Relaxed structures from a DFT study of C on O's site in MgO (Fm-3m)

They can include metastable forms and reference structures, such as a clean host or a free molecule. Learned potentials proposed many of the starting structures, and made any amorphous part.

A periodic cell (CMg80O79, charge -2), relaxed in DD-r2SCAN (33.3% exact exchange):
160
Lattice="4.1658 8.3316 -8.3316 8.3316 8.3316 4.1658 8.3316 -8.3316 4.1658" pbc="T T T"
Mg 6.232 8.347 -6.263
Mg 4.165 6.247 -6.244
O 6.254 6.234 -6.241
O 8.345 8.327 -6.238
Mg 8.331 10.414 -6.242
O 8.345 12.502 -6.238
O 8.318 2.083 -4.169
Mg 10.457 2.083 -4.166
Mg 12.497 4.122 -4.165
Mg 4.165 4.163 -4.159
O 6.249 4.165 -4.167
Mg 8.329 4.169 -4.167
O 10.335 4.244 -4.166
Mg 10.41 6.25 -4.165
Mg 6.245 6.254 -4.167
O 8.314 6.267 -4.163
O 12.497 6.262 -4.165
Mg 8.325 8.334 -4.165
O 10.417 8.336 -4.161
Mg 12.497 8.326 -4.165
Mg 10.414 10.414 -4.159
O 10.417 12.493 -4.161
O 4.167 6.231 -4.148
O 6.252 8.328 -4.148
O 8.351 10.414 -4.141
O 2.164 2.083 -2.16
O 8.313 -0.004 -2.078
Mg 10.429 0.016 -2.099
Mg 4.169 2.083 -2.083
O 6.248 2.083 -2.082
Mg 8.327 2.083 -2.082
Mg 12.496 2.083 -2.126
Mg 10.429 4.15 -2.099
Mg 14.563 4.15 -2.097
O 4.183 4.17 -2.086
Mg 6.248 4.168 -2.082
O 8.313 4.17 -2.078
O 6.248 6.249 -2.082
Mg 8.333 6.244 -2.085
Mg 12.497 6.25 -2.078
O 10.407 6.263 -2.077
O 14.585 6.263 -2.076
Mg 6.248 8.329 -2.082
O 8.333 8.333 -2.081
Mg 10.415 8.329 -2.079
O 12.501 8.336 -2.085
Mg 14.583 8.329 -2.083
Mg 8.334 10.414 -2.075
O 10.423 10.414 -2.082
Mg 12.503 10.414 -2.082
O 14.58 10.414 -2.092
Mg 10.415 12.5 -2.079
O 12.501 12.493 -2.085
Mg 14.583 12.5 -2.083
O 12.496 -0.078 -2.003
O 10.332 2.083 -2.004
O 14.658 2.083 -2.001
O 12.496 4.244 -2.003
Mg 6.251 -2.088 0.003
O 8.329 -2.065 -0.017
Mg 10.414 -2.083 0.001
O 2.162 -0.078 0.002
Mg 4.167 -0.004 0.003
O 6.247 0.001 0.003
Mg 8.331 0.002 -0.005
O 10.404 -0.005 0.015
Mg 12.495 -0.004 0.003
Mg 2.039 2.083 0.002
O 4.178 2.083 0.004
Mg 6.241 2.083 0.004
O 8.307 2.083 0.021
Mg 10.408 2.083 0.001
O 12.493 2.083 0.014
Mg 14.58 2.083 0.005
Mg 4.167 4.169 0.003
O 6.247 4.165 0.003
Mg 8.331 4.164 -0.005
O 10.404 4.17 0.015
Mg 12.495 4.169 0.003
O 14.584 4.17 0.018
Mg 16.657 4.164 0.001
O 8.329 6.231 -0.017
Mg 10.414 6.249 0.001
Mg 14.577 6.244 -0.001
O 16.645 6.231 0.003
Mg 18.741 6.247 0.001
Mg 6.251 6.254 0.003
O 12.499 6.267 0.018
Mg 8.333 8.328 -0.001
O 10.424 8.327 -0.013
Mg 12.497 8.334 0.007
O 14.581 8.333 -0.001
Mg 16.661 8.328 -0.001
O 18.666 8.253 0
Mg 10.42 10.414 0.001
O 12.521 10.414 -0.019
Mg 14.587 10.414 -0.002
O 10.424 12.502 -0.013
O 8.332 -4.087 2.004
O 8.332 8.253 2.004
Mg 6.264 -4.182 2.098
Mg 10.399 -4.182 2.1
Mg 4.165 -2.083 2.084
O 6.243 -2.069 2.077
Mg 8.331 -2.082 2.08
O 10.42 -2.069 2.078
Mg 12.495 -2.088 2.087
Mg 6.245 -0.003 2.085
O 8.327 0.004 2.086
Mg 10.413 -0.003 2.081
O 12.495 0.001 2.083
O 6.248 2.083 2.093
Mg 8.325 2.083 2.084
O 10.405 2.083 2.083
Mg 12.494 2.083 2.077
O 14.58 2.083 2.084
Mg 6.245 4.168 2.085
O 8.327 4.162 2.086
Mg 10.413 4.168 2.081
O 12.495 4.165 2.083
Mg 14.58 4.168 2.084
O 16.665 4.165 2.084
O 6.243 6.234 2.077
Mg 8.331 6.247 2.08
O 10.42 6.234 2.078
O 14.58 6.249 2.084
O 18.739 6.234 2.089
Mg 12.495 6.254 2.087
Mg 16.665 6.254 2.08
Mg 10.399 8.347 2.1
O 12.514 8.328 2.079
Mg 14.58 8.329 2.084
O 14.576 -0.004 4.149
O 12.477 2.083 4.142
O 14.576 4.17 4.149
Mg 8.331 -8.288 4.167
C 8.331 -6.249 4.167
O 10.493 -4.087 4.168
Mg 10.418 -2.082 4.167
O 12.514 -2.065 4.164
O 10.411 0.004 4.162
Mg 12.503 0.002 4.167
O 8.331 2.083 4.167
Mg 10.414 2.083 4.161
Mg 14.579 2.083 4.163
O 16.666 2.083 4.153
Mg 8.331 4.172 4.167
O 10.411 4.162 4.162
Mg 12.503 4.163 4.167
Mg 16.665 4.169 4.165
O 8.331 6.235 4.167
Mg 10.418 6.247 4.167
O 12.514 6.231 4.164
Mg 12.497 -2.083 6.249
O 12.483 -0.005 6.239
Mg 12.497 2.083 6.243
O 14.502 2.083 6.168
O 12.483 4.17 6.239
Mg 14.596 0.016 6.264
Mg 16.664 2.083 6.293

A periodic cell (CMg80O79, net moment 2 μB), relaxed in r2SCAN:
160
Lattice="4.2038 8.4076 -8.4076 8.4076 8.4076 4.2038 8.4076 -8.4076 4.2038" pbc="T T T"
Mg 4.19 6.295 -6.294
O 6.297 6.263 -6.262
Mg 8.398 6.31 -6.309
O 8.404 8.408 -6.306
Mg 6.27 8.374 -6.232
O 8.411 2.103 -4.205
Mg 10.506 2.105 -4.203
Mg 4.203 4.204 -4.203
O 6.308 4.195 -4.193
Mg 8.409 4.205 -4.203
O 10.509 4.205 -4.203
Mg 12.607 4.208 -4.204
O 4.196 6.302 -4.193
Mg 6.303 6.29 -4.187
O 8.408 6.306 -4.2
Mg 10.506 6.306 -4.204
O 12.609 6.307 -4.203
O 6.298 8.403 -4.187
Mg 8.407 8.406 -4.199
O 10.506 8.407 -4.203
Mg 12.609 8.407 -4.202
O 8.4 10.505 -4.204
Mg 10.502 10.506 -4.205
O 12.608 10.506 -4.202
O 10.495 12.599 -4.203
Mg 12.593 12.596 -4.201
O 12.567 14.671 -4.195
O 8.406 0 -2.101
Mg 10.493 -0.002 -2.085
O 12.566 -0.007 -2.058
O 2.109 2.145 -2.143
Mg 4.215 2.113 -2.112
O 6.317 2.107 -2.104
Mg 8.41 2.106 -2.102
O 10.506 2.104 -2.101
Mg 12.614 2.095 -2.105
O 14.711 2.1 -2.103
O 4.208 4.213 -2.104
Mg 6.311 4.205 -2.099
O 8.412 4.207 -2.1
Mg 10.511 4.204 -2.101
O 12.612 4.203 -2.103
Mg 14.712 4.207 -2.1
O 16.812 4.206 -2.102
O 6.307 6.307 -2.097
Mg 8.41 6.307 -2.1
O 10.511 6.306 -2.102
Mg 12.611 6.305 -2.103
O 14.712 6.306 -2.103
O 8.406 8.408 -2.101
Mg 10.509 8.408 -2.104
O 12.613 8.408 -2.105
Mg 14.717 8.407 -2.105
Mg 8.403 10.509 -2.102
O 10.505 10.509 -2.105
Mg 12.61 10.509 -2.103
O 14.715 10.506 -2.101
Mg 10.502 12.61 -2.102
O 12.604 12.602 -2.098
Mg 14.711 12.596 -2.085
Mg 6.307 -2.105 0.001
O 8.402 -2.102 0.003
Mg 10.502 -2.101 0.001
C 2.101 0 0.001
Mg 4.275 0.034 -0.032
O 6.319 0.005 -0.002
Mg 8.405 0.002 0.005
O 10.495 0.001 0.013
Mg 12.592 -0.002 0.017
O 4.245 2.145 -0.007
Mg 6.321 2.119 -0.001
O 8.41 2.106 0.002
Mg 10.509 2.104 0.002
O 12.609 2.103 0.005
Mg 14.709 2.103 0.005
Mg 2.134 2.175 -0.033
Mg 4.22 4.22 -0.001
O 6.318 4.216 0.002
Mg 8.412 4.21 0.003
O 10.511 4.205 0.002
Mg 12.61 4.204 0.001
O 14.71 4.203 0
Mg 16.808 4.198 -0.001
Mg 6.311 6.309 0.003
O 8.413 6.311 0.003
Mg 10.512 6.304 -0.003
O 12.611 6.305 -0.003
Mg 14.712 6.304 0
O 16.81 6.302 0
Mg 18.9 6.289 0.003
Mg 8.406 8.409 -0.003
O 10.515 8.413 -0.014
Mg 12.628 8.41 -0.015
O 14.725 8.407 -0.011
Mg 16.815 8.406 -0.003
O 18.902 8.403 0.004
Mg 20.945 8.374 0.034
Mg 10.51 10.525 -0.014
O 12.616 10.513 -0.008
Mg 14.718 10.509 0
Mg 10.543 8.442 2.03
O 4.205 -4.207 2.103
Mg 6.304 -4.204 2.103
O 8.404 -4.2 2.103
Mg 10.51 -4.188 2.087
O 6.302 -2.1 2.102
Mg 8.403 -2.101 2.103
O 10.506 -2.098 2.103
Mg 12.61 -2.101 2.105
Mg 6.306 0.001 2.106
O 8.404 0.001 2.106
Mg 10.504 0.001 2.107
O 12.607 0 2.107
Mg 14.711 0 2.106
Mg 4.197 2.098 2.094
O 6.307 2.101 2.103
Mg 8.407 2.102 2.104
O 10.508 2.102 2.105
Mg 12.61 2.103 2.105
O 14.71 2.102 2.104
Mg 6.304 4.204 2.103
O 8.408 4.202 2.104
Mg 10.509 4.201 2.101
O 12.609 4.205 2.105
Mg 14.709 4.204 2.103
O 16.809 4.201 2.102
O 6.303 6.307 2.103
Mg 8.412 6.31 2.112
O 10.51 6.308 2.105
Mg 12.607 6.314 2.107
O 14.714 6.304 2.103
Mg 16.81 6.302 2.104
O 18.903 6.301 2.106
O 8.409 8.408 2.104
O 12.654 8.416 2.06
Mg 14.728 8.41 2.087
O 8.408 -6.307 4.205
O 10.512 -4.188 4.2
Mg 10.508 -2.098 4.204
O 12.613 -2.098 4.204
O 10.508 0 4.205
Mg 12.611 0.001 4.204
O 14.714 0.001 4.205
Mg 10.508 2.099 4.206
O 12.612 2.101 4.205
Mg 14.714 2.102 4.206
O 16.813 2.102 4.202
O 10.504 4.189 4.21
Mg 12.613 4.2 4.206
O 14.711 4.203 4.205
Mg 16.811 4.203 4.205
O 18.913 4.213 4.195
Mg 10.475 6.233 4.239
O 12.609 6.307 4.205
Mg 12.61 -2.102 6.306
O 12.613 0 6.303
Mg 14.71 -0.001 6.303
Mg 12.613 2.101 6.306
O 14.714 2.1 6.308
Mg 16.822 2.098 6.311

A periodic cell (CMg80O79, charge -1, net moment 1 μB), relaxed in r2SCAN:
160
Lattice="4.2038 8.4076 -8.4076 8.4076 8.4076 4.2038 8.4076 -8.4076 4.2038" pbc="T T T"
Mg 4.195 8.376 -8.376
Mg 4.203 6.31 -6.309
O 6.299 6.276 -6.275
Mg 6.273 8.439 -6.297
O 8.437 8.412 -6.273
O 8.41 2.103 -4.207
Mg 10.512 2.102 -4.204
O 12.581 2.132 -4.199
Mg 4.203 4.204 -4.203
O 6.307 4.199 -4.199
Mg 8.406 4.209 -4.208
O 10.502 4.211 -4.204
Mg 12.611 4.201 -4.202
O 4.196 6.302 -4.194
Mg 6.301 6.307 -4.207
O 8.406 6.307 -4.199
Mg 10.504 6.307 -4.206
O 12.611 6.307 -4.202
O 6.298 8.412 -4.193
Mg 8.404 8.409 -4.205
O 10.515 8.407 -4.193
Mg 12.609 8.407 -4.201
O 8.409 10.51 -4.191
Mg 10.503 10.506 -4.201
O 12.61 10.506 -4.2
O 10.492 12.595 -4.199
Mg 12.598 12.602 -4.203
O 12.542 14.646 -4.203
O 8.407 0 -2.101
Mg 10.498 -0.002 -2.091
O 2.106 2.132 -2.131
Mg 4.202 2.098 -2.097
O 6.32 2.109 -2.109
Mg 8.408 2.106 -2.104
O 10.498 2.105 -2.1
Mg 12.614 2.097 -2.104
O 4.208 4.213 -2.106
Mg 6.306 4.205 -2.103
O 8.407 4.207 -2.106
Mg 10.509 4.201 -2.106
O 12.606 4.212 -2.1
Mg 14.714 4.213 -2.09
O 16.82 4.216 -2.095
O 6.303 6.309 -2.104
Mg 8.405 6.307 -2.104
O 10.509 6.306 -2.105
Mg 12.611 6.304 -2.102
O 14.716 6.309 -2.103
O 8.407 8.408 -2.101
Mg 10.51 8.407 -2.099
O 12.616 8.407 -2.104
Mg 14.719 8.408 -2.104
Mg 8.408 10.509 -2.098
O 10.51 10.507 -2.098
Mg 12.611 10.511 -2.099
O 14.715 10.509 -2.104
Mg 10.507 12.61 -2.099
O 12.605 12.602 -2.096
Mg 14.71 12.615 -2.102
O 12.541 0 -2.033
O 14.712 2.169 -2.033
O 10.507 -4.199 -0.003
Mg 6.301 -2.101 0.002
O 8.403 -2.103 0.005
Mg 10.505 -2.103 0.002
C 2.101 0 0.001
Mg 4.211 0.032 -0.03
O 6.313 0.005 -0.001
Mg 8.4 0 0.005
O 10.488 -0.001 0.019
Mg 12.596 0.001 0.01
Mg 2.133 2.11 0.032
Mg 6.314 2.115 0
O 8.406 2.103 0.001
Mg 10.506 2.1 -0.002
O 12.602 2.107 0.014
Mg 14.71 2.113 0.011
O 4.271 2.17 0.001
Mg 4.216 4.213 0.001
O 6.321 4.221 -0.002
Mg 8.409 4.208 -0.001
O 10.507 4.189 -0.016
Mg 12.61 4.204 0.001
O 14.714 4.219 0.017
Mg 16.812 4.2 0.003
Mg 6.31 6.309 -0.001
O 8.404 6.305 -0.011
Mg 10.51 6.295 -0.009
O 12.619 6.301 -0.012
Mg 14.714 6.308 0.004
O 16.815 6.305 0.001
Mg 18.907 6.293 0.002
Mg 8.409 8.406 0.003
O 10.515 8.404 -0.009
Mg 12.624 8.407 -0.008
O 14.733 8.409 -0.018
Mg 16.82 8.408 -0.003
O 18.907 8.403 0.003
Mg 10.512 10.509 0.005
O 12.618 10.514 -0.008
Mg 14.716 10.511 0
O 10.509 6.239 2.035
O 12.68 8.408 2.035
Mg 6.305 -4.204 2.103
O 8.406 -4.2 2.103
Mg 10.51 -4.207 2.104
Mg 4.186 -2.085 2.087
O 6.308 -2.102 2.106
Mg 8.403 -2.104 2.104
O 10.505 -2.101 2.106
Mg 12.61 -2.103 2.101
Mg 6.3 0.002 2.105
O 8.403 0 2.109
Mg 10.502 0 2.106
O 12.605 0.001 2.105
Mg 14.711 0.001 2.101
Mg 4.198 2.1 2.099
O 6.312 2.104 2.11
Mg 8.403 2.102 2.104
O 10.505 2.099 2.105
Mg 12.609 2.104 2.104
O 14.712 2.102 2.107
Mg 6.305 4.204 2.103
O 8.401 4.192 2.097
Mg 10.507 4.195 2.092
O 12.615 4.196 2.102
Mg 14.712 4.207 2.108
O 16.813 4.201 2.107
O 6.297 6.304 2.096
Mg 8.412 6.308 2.107
Mg 12.606 6.311 2.106
O 14.723 6.303 2.102
Mg 16.813 6.302 2.106
O 18.901 6.299 2.111
O 8.376 8.403 2.071
Mg 10.54 8.376 2.095
Mg 14.723 8.41 2.092
O 10.513 -4.194 4.208
Mg 10.509 -2.105 4.205
O 12.611 -2.098 4.201
O 10.508 0 4.205
Mg 12.612 0.001 4.202
O 14.706 0.001 4.195
Mg 10.508 2.105 4.205
O 12.609 2.101 4.204
Mg 14.717 2.101 4.208
O 16.815 2.101 4.201
O 10.504 4.195 4.201
Mg 12.61 4.207 4.204
O 14.719 4.197 4.206
Mg 16.815 4.199 4.21
Mg 10.476 6.298 4.173
O 12.64 6.276 4.201
Mg 12.614 -2.102 6.306
O 12.614 0.001 6.3
Mg 14.717 -0.001 6.305
Mg 12.613 2.104 6.305
O 14.709 2.103 6.304
Mg 16.831 2.085 6.323
O 12.611 4.2 6.306

A periodic cell (CMg80O79, charge -2), relaxed in r2SCAN:
160
Lattice="4.2038 8.4076 -8.4076 8.4076 8.4076 4.2038 8.4076 -8.4076 4.2038" pbc="T T T"
Mg 4.203 6.305 -6.301
O 6.31 6.292 -6.298
Mg 8.406 6.306 -6.305
Mg 6.288 8.423 -6.319
O 8.42 8.403 -6.294
Mg 8.406 10.51 -6.298
O 8.42 12.616 -6.294
Mg 12.61 0.047 -4.203
O 8.394 2.102 -4.206
Mg 10.555 2.102 -4.203
C 12.61 2.102 -4.203
Mg 4.203 4.202 -4.197
O 6.306 4.203 -4.205
Mg 8.405 4.207 -4.205
Mg 12.61 4.157 -4.203
O 10.429 4.282 -4.204
O 4.205 6.287 -4.185
Mg 6.301 6.311 -4.205
O 8.389 6.324 -4.2
Mg 10.504 6.306 -4.203
O 12.61 6.318 -4.203
O 6.309 8.404 -4.185
Mg 8.401 8.41 -4.202
O 10.511 8.411 -4.198
Mg 12.61 8.401 -4.203
O 8.427 10.51 -4.178
Mg 10.508 10.51 -4.196
O 12.61 10.51 -4.203
O 10.511 12.608 -4.198
Mg 12.61 12.618 -4.203
O 12.61 14.701 -4.203
O 2.182 2.102 -2.179
Mg 6.304 -0.002 -2.101
O 8.389 -0.004 -2.097
Mg 10.523 0.016 -2.117
Mg 4.206 2.102 -2.101
O 6.304 2.102 -2.101
Mg 8.403 2.102 -2.1
Mg 12.609 2.102 -2.147
O 4.22 4.208 -2.105
Mg 6.305 4.206 -2.101
O 8.389 4.208 -2.097
Mg 10.523 4.188 -2.117
Mg 14.696 4.188 -2.115
O 6.305 6.306 -2.101
Mg 8.408 6.301 -2.104
O 10.502 6.32 -2.095
Mg 12.61 6.306 -2.097
O 14.718 6.32 -2.094
Mg 16.814 6.306 -2.101
Mg 6.304 8.405 -2.101
O 8.409 8.409 -2.099
Mg 10.509 8.405 -2.097
O 12.615 8.411 -2.103
Mg 14.715 8.405 -2.102
Mg 8.409 10.51 -2.093
O 10.518 10.51 -2.1
Mg 12.616 10.51 -2.101
O 14.713 10.51 -2.11
Mg 10.51 12.614 -2.097
O 12.615 12.608 -2.103
Mg 14.715 12.614 -2.102
O 12.609 -0.078 -2.021
O 10.427 2.102 -2.022
O 14.79 2.102 -2.019
O 12.609 4.282 -2.021
Mg 6.308 -2.107 0.003
O 8.404 -2.084 -0.016
Mg 10.508 -2.102 0.001
O 2.18 -0.078 0.002
Mg 4.204 -0.003 0.003
O 6.303 0.001 0.003
Mg 8.406 0.002 -0.005
O 10.498 -0.005 0.015
Mg 12.608 -0.003 0.003
Mg 2.054 2.102 0.002
O 4.215 2.102 0.005
Mg 6.297 2.102 0.004
O 8.381 2.102 0.022
Mg 10.502 2.102 0.001
O 12.606 2.102 0.014
Mg 14.712 2.102 0.005
Mg 4.204 4.207 0.003
O 6.303 4.203 0.003
Mg 8.406 4.202 -0.005
O 10.498 4.209 0.015
Mg 12.608 4.207 0.003
O 14.716 4.208 0.019
Mg 16.808 4.202 0.001
Mg 6.308 6.311 0.003
O 8.404 6.287 -0.016
Mg 10.508 6.306 0.001
O 12.612 6.324 0.019
Mg 14.709 6.301 -0.001
O 16.796 6.287 0.004
Mg 18.912 6.305 0.001
O 18.837 8.329 0
Mg 8.408 8.404 0
O 10.519 8.403 -0.013
Mg 12.61 8.41 0.007
O 14.713 8.409 -0.001
Mg 16.812 8.404 -0.001
Mg 10.514 10.51 0.002
O 12.635 10.51 -0.019
Mg 14.719 10.51 -0.002
O 10.519 12.616 -0.013
O 8.407 -4.125 2.024
O 8.407 8.329 2.024
Mg 6.321 -4.219 2.118
Mg 10.494 -4.219 2.119
O 6.299 -2.088 2.097
Mg 8.406 -2.101 2.099
O 10.515 -2.088 2.098
Mg 12.608 -2.107 2.106
Mg 6.301 -0.003 2.104
O 8.402 0.004 2.106
Mg 10.507 -0.003 2.1
O 12.608 0.001 2.102
O 6.304 2.102 2.113
Mg 8.4 2.102 2.103
O 10.499 2.102 2.103
Mg 12.607 2.102 2.096
O 14.712 2.102 2.103
Mg 6.301 4.207 2.104
O 8.402 4.2 2.106
Mg 10.507 4.207 2.1
O 12.608 4.203 2.102
Mg 14.712 4.206 2.103
O 16.816 4.203 2.104
O 6.299 6.292 2.097
Mg 8.406 6.305 2.099
O 10.515 6.292 2.098
Mg 12.608 6.311 2.106
O 14.712 6.306 2.103
Mg 16.816 6.311 2.1
O 18.909 6.292 2.109
Mg 10.494 8.423 2.119
O 12.628 8.404 2.099
O 10.588 -4.125 4.206
Mg 10.512 -2.101 4.205
O 12.628 -2.083 4.203
O 10.506 0.004 4.201
Mg 12.616 0.002 4.205
O 14.708 -0.004 4.188
Mg 10.508 2.102 4.199
O 12.59 2.102 4.18
Mg 14.712 2.102 4.202
O 16.818 2.102 4.193
O 10.506 4.2 4.201
Mg 12.616 4.202 4.205
O 14.708 4.208 4.188
Mg 16.816 4.207 4.204
Mg 10.512 6.305 4.205
O 12.628 6.287 4.203
O 14.634 2.102 6.226
O 12.596 -0.005 6.297
Mg 14.728 0.016 6.322
Mg 12.611 2.102 6.301
O 12.596 4.209 6.297
Mg 16.815 2.102 6.354
